Relaxed point defects in YK3Ir6O19 (R3)

Each is one defect in a periodic cell, named by the atoms that it adds and removes. Nearby atoms may have rearranged, and its site needn't be the most stable one. Unless it was free, the lattice is the bulk crystal's, which may come from another functional.

One O vacancy (Ir12K6O37Y2, net moment 0.1 μB), relaxed in r2SCAN:
57
Lattice="-6.4927 -3.7486 5.5326 6.4927 -3.7486 5.5326 0 7.4972 5.5326" pbc="T T T"
O 2.303 -1.371 2.032
O -2.338 -1.309 2.032
O 0.036 2.68 2.032
O -0.25 -2.307 3.463
O 2.123 0.938 3.463
O -1.874 1.37 3.463
Y 0 0 3.672
Ir 1.076 -3.142 4.679
O 1.748 -1.303 4.681
O -2.003 -0.862 4.681
Ir -3.259 0.639 4.679
O 0.255 2.166 4.681
Ir 2.183 2.503 4.679
O 2.384 -3.775 5.93
O -4.461 -0.177 5.93
O 2.077 3.952 5.93
O -0.063 -2.676 6.184
O 2.349 1.284 6.184
O -2.286 1.393 6.184
Ir 2.193 -4.97 7.416
Ir -5.4 0.586 7.416
Ir 3.208 4.384 7.416
K 1.859 -1.196 7.525
K -1.965 -1.012 7.525
K 0.106 2.208 7.525
O -1.972 -3.622 7.905
O 4.123 0.103 7.905
O -2.15 3.519 7.905
O 2.131 -3.578 8.732
O -4.164 -0.057 8.732
O 2.033 3.635 8.732
O 0 0 8.878
Ir -3.223 -4.394 9.106
Ir 5.417 -0.595 9.106
Ir -2.193 4.988 9.106
K 0.078 -5.029 10.128
K -4.395 2.447 10.128
K 4.316 2.582 10.128
O 2.262 -1.398 10.391
O -2.342 -1.26 10.391
O 0.08 2.658 10.391
O -2.221 -3.925 10.65
O 4.51 0.039 10.65
O -2.288 3.886 10.65
Y 0 0 10.804
O -0.247 -2.324 11.788
O 2.136 0.948 11.788
O -1.889 1.375 11.788
Ir -2.186 -2.515 11.905
Ir 3.271 -0.636 11.905
Ir -1.085 3.151 11.905
O 1.96 -1.462 12.993
O -2.246 -0.967 12.993
O 0.286 2.429 12.993
O -0.044 -2.696 14.507
O 2.357 1.31 14.507
O -2.313 1.386 14.507
